Relaxed structures: Mo3La on amorphous ZrO2

The learned potential PET-MAD made the oxide and the electrode by melting and quenching. DFT then relaxed the atoms toward forces of 0.1 eV/Å.

A periodic stack of oxide and electrode (La15Mo43O84Zr42), relaxed in r2SCAN:
184
Lattice="10.5 0 0 0 10.5 0 0 0 26.3249" pbc="T T T"
O 10.317 8.207 0.046
Zr 8.14 1.703 0.244
Zr 3.642 3.185 0.476
O 10.462 5.036 0.543
Zr 6.994 8.51 0.479
Zr 4.011 10.288 0.495
O 10.109 1.739 0.941
O 7.989 10.173 0.879
O 7.36 3.71 1
O 5.81 6.85 1
O 1.789 2.946 1.233
O 2.134 0.196 1.291
Zr 9.715 6.617 1.286
O 3.037 8.231 1.283
O 4.52 1.611 1.605
O 4.452 4.688 1.588
O 5.487 9.729 1.885
O 0.042 9.98 2.079
Zr 4.218 6.809 2.242
O 7.715 1.534 2.431
O 8.227 8.053 2.354
Zr 0.965 1.656 2.622
Zr 1.72 8.916 2.711
O 8.593 5.502 2.833
O 0.394 7.294 2.886
Zr 8.649 10.088 2.863
Zr 5.669 0.89 3.143
Zr 8.029 3.528 3.099
O 2.736 5.681 3.3
O 10.039 3.062 3.504
O 2.622 2.778 3.686
O 6.036 2.986 3.769
Zr 4.208 4.179 3.792
O 5.462 6.003 3.762
O 3.725 8.19 3.752
O 1.804 0.19 3.952
Zr 8.895 6.996 4.225
O 7.042 10.229 4.22
O 4.36 0.465 4.674
O 9.284 8.993 4.652
Zr 1.848 6.282 4.982
O 1.466 8.421 4.997
O 8.152 3.665 5.24
O 10.222 5.847 5.233
Zr 2.858 1.735 5.386
Zr 3.506 9.143 5.521
Zr 0.275 10.14 5.48
Zr 10.248 3.616 5.585
Zr 5.43 6.748 5.61
O 7.451 7.434 5.572
O 0.745 1.788 5.747
O 4.409 3.093 5.722
O 1.632 4.477 6.041
Zr 7.527 9.635 6.076
Zr 6.447 3.048 6.285
O 3.375 7.126 6.34
O 5.4 8.883 6.335
O 6.066 5.166 6.619
O 2.442 10.485 6.62
O 6.812 1.038 6.689
O 9.378 10.092 7.02
La 3.672 4.586 7.442
O 9.885 3.238 7.566
La 1.086 1.308 8.237
La 5.088 0.402 8.382
La 0.503 4.966 8.759
La 7.023 5.909 8.893
La 9.596 8.593 9.342
La 8.286 2.24 9.373
Mo 5.601 3.405 9.536
La 3.816 7.69 9.565
Mo 3.365 2.44 10.377
Mo 3.717 4.963 10.603
Mo 3.498 10.423 10.609
Mo 6.513 9.205 10.892
Mo 0.738 0.843 11.004
Mo 1.283 6.127 11.09
Mo 9.222 5.384 11.394
Mo 8.87 10.172 11.414
Mo 0.926 3.296 11.604
Mo 6.848 4.436 11.589
Mo 1.657 8.991 11.575
Mo 7.733 7.425 12.134
Mo 5.244 6.423 12.285
La 5.944 1.778 12.387
Mo 9.175 2.694 12.436
Mo 4.681 8.953 12.766
Mo 3.229 3.928 12.881
Mo 10.238 7.982 12.859
Mo 2.947 1.069 12.968
Mo 2.636 6.656 12.996
Mo 0.424 0.405 13.48
Mo 0.115 5.287 13.613
La 7.763 10.219 13.927
Mo 7.898 4.904 13.978
Mo 2.348 9.105 14.209
Mo 1.093 2.831 14.265
Mo 5.29 4.87 14.478
Mo 6.367 7.425 14.536
Mo 9.141 2.672 14.973
Mo 8.962 7.291 14.993
Mo 3.988 2.579 15.159
Mo 2.493 4.82 15.22
Mo 4.947 10.243 15.231
Mo 3.913 7.105 15.258
Mo 1.108 7.254 15.51
Mo 6.65 2.63 15.616
Mo 2.498 0.6 15.693
Mo 10.323 9.568 15.701
Mo 10.131 4.851 16.374
Mo 7.736 5.375 16.47
Mo 7.866 0.263 16.579
Mo 6.369 8.598 16.619
La 0.796 2.012 17.349
Mo 1.803 5.779 17.416
Mo 7.803 3.088 17.7
La 5.053 5.17 17.79
La 2.961 8.809 17.851
La 4.904 1.38 18.067
La 9.668 7.692 18.252
O 6.114 3.243 19.094
O 1.424 6.617 19.319
Zr 7.587 10.222 19.277
Zr 0.227 4.765 19.808
O 5.665 10.325 19.785
O 8.08 8.4 19.938
O 1.252 2.772 19.981
O 0.003 10.294 20.009
O 3.969 5.098 20.122
O 8.048 1.464 20.214
O 9.424 6.191 20.195
O 3.534 8.586 20.243
O 3.729 1.513 20.33
Zr 10.063 1.76 20.535
Zr 7.099 3.213 20.833
Zr 2.843 6.729 20.769
Zr 3.163 3.34 20.939
Zr 4.35 10.246 21.314
O 9.383 3.548 21.353
O 1.643 4.947 21.412
Zr 8.17 7.051 21.452
O 7.29 5.066 21.631
Zr 0.341 9.537 21.824
O 1.475 7.835 21.968
O 5.208 3.557 22.099
O 6.213 7.278 22.113
O 2.162 10.436 22.282
O 9.845 0.825 22.388
O 9.101 8.61 22.522
O 6.582 9.996 22.543
O 7.478 2.274 22.802
O 3.554 6.113 22.832
O 2.649 2.97 22.874
Zr 5.609 5.511 22.9
O 4.557 1.065 22.961
O 4.072 8.825 22.97
O 8.998 6.132 23.29
Zr 8.791 4.037 23.363
Zr 8.166 0.34 23.52
Zr 1.957 4.916 23.595
Zr 2.31 8.227 23.835
Zr 5.876 8.544 23.79
Zr 2.65 1.129 23.858
O 0.216 4.053 23.892
Zr 5.624 2.444 23.992
O 0.463 9.201 24.065
O 6.936 4.442 24.199
O 1.202 6.657 24.425
Zr 9.554 7.67 24.476
O 5.682 6.616 24.623
O 7.766 8.788 24.756
O 6.83 1.219 25.041
O 1.15 1.502 25.096
O 9.291 0.393 25.204
O 8.947 3.055 25.221
O 2.578 9.774 25.203
O 4.012 1.523 25.43
O 4.98 3.916 25.36
O 2.367 4.088 25.375
O 5.338 9.179 25.674
Zr 0.43 3.327 25.944
Zr 0.502 10.276 26.114
Zr 6.421 5.202 26.204
O 8.138 6.639 26.169

A periodic stack of oxide and electrode (La15Mo43O84Zr42), relaxed in r2SCAN:
184
Lattice="10.5 0 0 0 10.5 0 0 0 26.5799" pbc="T T T"
Zr 3.468 8.555 0.036
O 0.674 0.927 0.415
O 6.096 1.694 0.629
Zr 2.194 2.294 0.647
O 4.333 6.428 0.721
O 6.601 4.525 0.846
O 8.507 0.474 0.875
O 8.058 6.732 1.112
O 1.949 7.245 1.058
O 6.594 8.877 1.133
O 2.342 4.162 1.639
Zr 5.12 3.499 1.692
Zr 8.719 4.883 1.695
O 9.477 8.909 1.73
O 3.582 1.246 1.818
Zr 5.418 0.055 1.869
O 8.702 2.729 1.955
O 4.037 8.871 2.118
Zr 10.07 0.513 2.178
O 0.068 5.484 2.361
Zr 0.528 7.667 2.51
O 1.087 1.962 2.629
Zr 4.071 6.907 2.904
Zr 7.613 8.216 2.915
O 1.114 9.76 2.885
O 5.928 2.261 3.108
O 6.085 6.964 3.135
O 4.679 4.764 3.239
O 6.855 10.115 3.266
O 7.675 4.697 3.445
Zr 1.219 3.877 3.497
Zr 2.558 0.676 3.61
O 2.109 7.236 3.731
O 9.376 7.528 3.884
Zr 7.936 2.659 3.971
O 9.342 0.805 4.125
O 2.965 2.61 4.18
O 4.433 0.169 4.274
O 9.957 3.463 4.404
Zr 6.175 5.396 4.8
O 4.314 6.713 5.024
Zr 4.902 2.684 5.059
O 7.212 8.434 5.07
O 1.71 4.758 5.22
Zr 6.121 10.15 5.273
O 1.74 0.336 5.53
O 6.774 1.513 5.468
Zr 2.302 6.648 5.671
Zr 8.836 7.564 5.926
Zr 10.255 0.526 5.96
O 7.871 5.72 6.085
O 0.261 6.867 6.216
O 5.059 4.321 6.282
La 10.251 4.48 6.613
O 4.066 1.673 6.721
O 9.47 9.375 6.713
O 2.581 8.334 6.836
O 9.685 2.103 6.952
O 5.2 9.564 7.026
Zr 3.191 10.347 7.054
La 4.439 7.18 7.986
La 3.621 3.334 8.353
La 7.071 5.431 8.45
La 0.614 8.08 8.405
La 6.629 9.54 9.12
La 9.28 2.136 9.219
Mo 1.69 4.869 9.584
Mo 9.9 5.322 9.869
La 1.673 10.442 10.46
Mo 4.214 5.521 10.77
Mo 3.843 8.564 10.823
Mo 1.089 2.685 11.227
Mo 5.881 7.247 11.165
Mo 1.909 6.782 11.254
La 4.543 1.465 11.756
La 7.342 4.297 11.772
La 9.248 7.704 11.904
La 8.957 0.544 12.095
Mo 0.116 4.789 12.198
Mo 2.658 4.247 12.695
Mo 4.155 6.661 13.04
Mo 2.619 9.012 13.187
Mo 1.706 1.543 13.406
La 6.216 9.404 13.647
Mo 5.045 4.159 13.664
Mo 9.73 2.503 13.918
Mo 1.281 6.877 13.894
Mo 6.146 1.623 14.162
Mo 0.425 9.956 14.24
Mo 9.249 5.417 14.407
Mo 1.111 3.933 14.726
Mo 6.294 6.534 14.661
Mo 7.303 3.7 14.886
Mo 9.104 8.134 14.913
Mo 3.461 0.279 15.195
Mo 3.618 2.819 15.347
Mo 4.059 7.83 15.283
Mo 8.595 0.704 15.42
Mo 3.028 5.532 15.415
Mo 1.819 8.858 16.129
Mo 0.764 1.32 16.243
Mo 0.467 6.335 16.411
Mo 9.574 3.64 16.532
Mo 8.206 6.185 16.522
Mo 5.422 4.946 16.607
Mo 5.986 1.765 16.684
Mo 9.963 9.006 17.017
Mo 1.731 3.888 17.382
La 6.597 8.903 17.41
Mo 2.975 0.962 17.521
Mo 7.27 3.744 17.671
Mo 8.743 0.798 17.896
Mo 4.067 3.562 18.241
Mo 10.309 5.089 18.451
Mo 1.037 10.16 18.582
Mo 0.148 2.202 18.675
La 3.123 7.021 18.691
O 5.406 7.762 19.226
Zr 6.321 1.447 19.461
O 7.494 10.197 19.484
O 7.214 3.417 19.691
O 3.564 4.932 19.883
O 4.81 2.701 20.303
Zr 5.567 4.635 20.315
O 0.585 9.921 20.584
O 5.274 0.085 20.717
O 0.336 2.819 20.729
O 9.827 5.135 20.691
O 1.716 6.69 20.665
O 7.875 7.921 20.698
Zr 1.648 4.647 20.788
Zr 9.023 9.713 20.825
Zr 5.841 8.651 20.897
Zr 8.782 3.217 21.051
O 3.927 7.995 21.542
Zr 1.907 8.594 21.586
O 2.849 0.126 21.738
O 7.279 5.002 21.666
Zr 1.091 1.195 21.798
Zr 8.795 6.48 21.751
O 9.331 1.069 21.897
O 2.675 2.737 21.903
Zr 4.369 1.424 21.973
O 6.777 2.224 22.105
O 10.153 8.02 22.065
O 4.798 5.027 22.305
O 7.488 9.827 22.567
O 6.024 7.591 22.745
O 1.113 4.589 23.014
O 8.712 3.538 23.247
O 0.906 9.867 23.211
Zr 4.13 6.697 23.274
O 2.174 7.447 23.334
Zr 6.402 4.017 23.386
Zr 7.963 1.159 23.48
O 5.052 0.269 23.682
O 0.94 2 23.655
O 4.557 2.811 23.712
O 9.331 6.241 23.731
Zr 2.548 3.397 23.929
Zr 0.334 7.774 24.141
Zr 6.177 9.062 24.139
Zr 10.109 4.487 24.498
O 3.247 5.301 24.72
O 6.813 2.491 24.834
O 6.185 5.392 24.778
Zr 0.811 0.378 24.975
O 9.348 1.484 25.029
O 4.628 7.824 25.013
O 7.271 10.453 25.191
O 2.743 1.449 25.324
O 7.307 7.812 25.327
O 9.894 9.164 25.272
Zr 4.921 1.498 25.421
O 0.648 6.2 25.491
O 1.958 9.162 25.598
O 1.341 3.708 25.741
O 9.05 4.103 26.285
O 4.65 10.192 26.433
Zr 8.09 2.217 26.5
O 4.058 3.195 26.528
Zr 2.279 5.464 26.496
Zr 6.284 6.406 26.465
Zr 8.317 9.138 26.519

A periodic stack of oxide and electrode (La15Mo43O84Zr42), relaxed in r2SCAN:
184
Lattice="10.5 0 0 0 10.5 0 0 0 25.8495" pbc="T T T"
O 4.176 2.782 0.126
Zr 2.363 3.736 0.262
Zr 6.777 5.607 0.395
Zr 3.528 7.484 0.573
Zr 8.517 8.994 0.589
O 2.341 0.482 0.816
Zr 9.348 3.778 0.911
O 4.529 9.224 0.873
O 8.469 1.773 1.045
O 0.632 5.056 1.147
O 1.682 8.176 1.137
O 0.834 2.555 1.215
O 7.15 7.553 1.162
O 4.956 6.317 1.281
O 10.277 10.329 1.399
Zr 6.422 2.356 1.462
O 9.617 7.771 1.697
O 6.023 4.31 1.948
O 8.332 5.323 2.001
O 4.977 1.018 2.101
O 7.667 9.919 2.203
O 2.967 3.894 2.266
Zr 1.614 9.86 2.32
Zr 0.732 6.595 2.365
Zr 5.619 9.659 2.558
O 2.941 6.77 2.707
Zr 9.206 1.036 2.794
Zr 4.381 5.155 2.929
O 9.63 3.123 3.066
Zr 7.977 7.122 3.112
O 7.255 1.919 3.416
Zr 1.329 3.052 3.393
O 0.799 0.908 3.607
Zr 7.609 4.02 3.644
O 3.392 9.654 3.574
O 5.908 7.919 3.665
O 9.844 6.488 3.85
O 1.104 8.405 3.91
O 1.3 4.957 4.051
O 5.492 3.873 4.214
O 3.074 2.428 4.524
O 5.761 10.449 4.546
O 7.474 5.818 4.665
Zr 3.037 7.635 4.662
O 8.94 0.543 4.768
O 8.317 8.389 4.815
O 3.97 5.811 4.909
Zr 3.75 0.648 5.051
Zr 10.198 7.783 5.4
Zr 7.204 1.372 5.507
O 0.571 2.896 5.551
Zr 6.375 8.641 5.609
O 7.806 3.357 5.84
Zr 0.166 0.795 5.864
Zr 4.381 3.803 5.86
Zr 0.931 4.867 6.062
O 1.681 7.054 6.105
O 4.275 8.511 6.053
O 5.068 1.849 6.253
O 2.26 0.373 6.38
O 9.757 6.093 6.614
Zr 7.617 5.328 6.749
O 10.342 9.394 6.651
O 2.691 4.391 6.934
O 6.919 10.205 6.868
O 6.766 7.262 7.036
O 5.663 4.757 7.057
La 4.489 6.602 7.908
La 1.736 9.127 8.207
La 8.821 2.505 8.446
La 5.199 0.728 8.495
La 1.779 2.457 8.474
La 8.172 8.836 8.703
La 0.047 5.748 9.401
Mo 7.487 5.367 9.969
Mo 9.975 0.387 10.534
Mo 4.333 9.095 10.526
Mo 6.008 3.442 10.58
Mo 2.352 0.276 10.833
Mo 7.357 0.896 10.799
Mo 4.493 5.584 10.836
Mo 3.179 3.152 10.898
Mo 6.431 7.608 11.037
Mo 2.671 7.423 11.051
Mo 8.723 3.344 11.325
Mo 0.343 8.319 11.426
Mo 4.649 1.327 11.672
Mo 0.508 2.318 11.705
Mo 8.737 6.436 11.981
Mo 8.528 9.163 12.186
Mo 6.676 5.09 12.728
Mo 6.131 9.91 12.709
La 1.363 5.16 12.804
Mo 4.697 7.245 12.9
Mo 3.296 9.761 13.005
Mo 4.453 3.924 13.113
Mo 6.791 2.283 13.151
Mo 0.787 10.289 13.161
Mo 8.996 0.911 13.269
Mo 2.663 1.981 13.395
Mo 8.931 4.026 13.688
Mo 6.923 7.403 14.065
Mo 4.932 1.401 14.723
Mo 0.376 2.442 14.691
La 9.517 7.993 14.788
La 2.135 7.459 14.906
Mo 4.527 5.612 15.001
Mo 7.037 10.144 15.027
Mo 4.696 8.894 15.125
Mo 2.551 0.402 15.435
Mo 6.137 3.776 15.425
Mo 8.204 2.181 15.655
Mo 2.989 3.597 15.737
Mo 10.375 0.326 15.806
Mo 0.777 4.103 16.637
La 8.697 5.276 16.728
Mo 6.467 1.553 17.218
La 5.621 7.315 17.446
Mo 4.852 10.166 17.391
Mo 3.862 1.916 17.478
Mo 1.124 1.807 17.55
Mo 9.179 2.156 18.038
La 8.504 9.735 17.984
La 1.938 9.269 18.183
O 0.324 5.366 18.315
La 5.74 4.21 18.715
Zr 2.362 4.879 18.902
O 4.434 8.865 19.142
O 8.007 5.199 19.183
O 4.101 6.021 19.198
O 7.153 8.024 19.26
O 3.618 3.178 19.383
O 10.427 9.246 19.51
O 1.862 7.313 19.725
Zr 9.953 4.333 19.903
Zr 3.12 1.347 20.231
O 8.985 2.476 20.229
O 7.866 0.145 20.308
Zr 10.341 0.786 20.311
Zr 6.105 9.648 20.365
Zr 7.742 6.644 20.545
Zr 3.703 7.551 20.581
O 1.442 4.479 20.693
O 5.309 0.991 20.873
O 9.723 6.418 20.861
O 6.193 3.831 20.958
O 2.607 9.879 21.01
Zr 0.477 8.044 21.134
Zr 7.14 1.953 21.212
O 1.395 1.835 21.371
O 7.348 8.47 21.847
O 4.842 8.818 21.94
O 10.319 9.866 21.904
O 4.616 6.293 22.083
O 9.814 3.979 22.237
O 2.222 7.617 22.284
O 7.332 5.935 22.49
Zr 1.286 3.483 22.6
O 8.031 0.837 22.776
Zr 5.567 4.424 22.771
O 3.458 4.163 22.952
O 9.88 7.664 23.084
Zr 8.753 9.433 23.107
Zr 2.936 9.591 23.063
O 6.656 2.827 23.214
Zr 5.991 7.608 23.272
Zr 9.443 5.705 23.361
O 1.036 5.39 23.518
Zr 2.95 6.09 23.527
O 4.182 0.315 23.909
O 1.427 10.23 24.178
O 3.859 7.903 24.326
O 5.697 5.795 24.445
O 1.727 2.587 24.495
O 7.404 8.456 24.51
Zr 7.854 1.825 24.608
O 9.71 2.595 24.866
O 9.182 10.393 24.919
O 8.75 5.562 25.177
Zr 0.555 1.013 25.451
O 2.858 5.674 25.514
O 6.351 0.939 25.668
O 7.292 3.595 25.741
Zr 4.253 0.772 25.827
